Relaxed structures from a DFT study of the gas-phase abstraction Ru(Me-amd)2(CO)2 + H → Ru(CH3NC(CH3)NCH2)(Me-amd)(CO)2 + H2; Me-amd: N,N'-dimethylacetamidinate

They can include metastable forms and fragments. Learned potentials proposed many of the starting structures.

A free molecule (10 C, 17 H, 4 N, 2 O and 1 Ru atoms, doublet), relaxed in ωB97X-D3(BJ):
34
pbc="F F F"
Ru 0.768 0.987 0.396
C 0.417 -1.248 -1.946
H 0.451 -2.309 -2.204
H 0.082 -0.513 -2.679
N 0.851 -0.8 -0.759
C 1.307 -1.529 0.275
C 1.443 -3.021 0.231
H 1.887 -3.42 1.151
H 2.071 -3.322 -0.623
H 0.453 -3.487 0.092
N 1.562 -0.72 1.297
C 1.939 -1.118 2.626
H 2.557 -0.328 3.08
H 2.527 -2.051 2.637
H 1.057 -1.262 3.277
C -0.558 2.785 -1.988
H -1.545 3.188 -2.271
H -0.154 2.231 -2.856
H 0.108 3.642 -1.804
N -0.621 1.968 -0.805
C -1.611 1.165 -0.454
C -2.903 0.982 -1.199
H -3.11 1.823 -1.873
H -2.843 0.061 -1.801
H -3.743 0.873 -0.498
N -1.27 0.469 0.626
C -1.951 -0.732 1.038
H -3.042 -0.586 1.125
H -1.776 -1.574 0.34
H -1.579 -1.035 2.028
C 2.433 1.604 -0.208
O 3.436 1.984 -0.612
C 0.703 2.265 1.754
O 0.652 3.028 2.608

The reactants' complex (10 C, 19 H, 4 N, 2 O and 1 Ru atoms, doublet), relaxed in ωB97X-D3(BJ):
36
pbc="F F F"
Ru 1.265 -0.348 -0.267
C -0.429 2.118 1.152
H -0.037 2.853 0.433
H -1.46 1.866 0.835
H -0.495 2.619 2.134
N 0.439 0.972 1.176
C 0.394 0.02 2.1
C -0.383 0.128 3.384
H -0.083 -0.639 4.11
H -1.458 0.005 3.179
H -0.24 1.118 3.839
N 1.081 -1.035 1.695
C 1.194 -2.304 2.362
H 1.104 -2.215 3.457
H 0.429 -3.022 2.013
H 2.18 -2.745 2.146
C -1.96 -1.122 -0.198
H -2.356 -0.378 0.522
H -2.765 -1.346 -0.921
H -1.757 -2.046 0.364
N -0.75 -0.684 -0.84
C -0.702 0.259 -1.774
C -1.917 0.813 -2.467
H -2.504 1.419 -1.759
H -1.651 1.444 -3.324
H -2.561 -0.006 -2.819
N 0.548 0.65 -1.954
C 1.022 1.693 -2.821
H 0.335 1.89 -3.661
H 1.172 2.643 -2.274
H 1.995 1.404 -3.25
C 2.994 0.319 -0.021
O 4.042 0.763 0.12
C 1.884 -1.826 -1.229
O 2.243 -2.754 -1.798
H -0.814 -2.529 -3.646
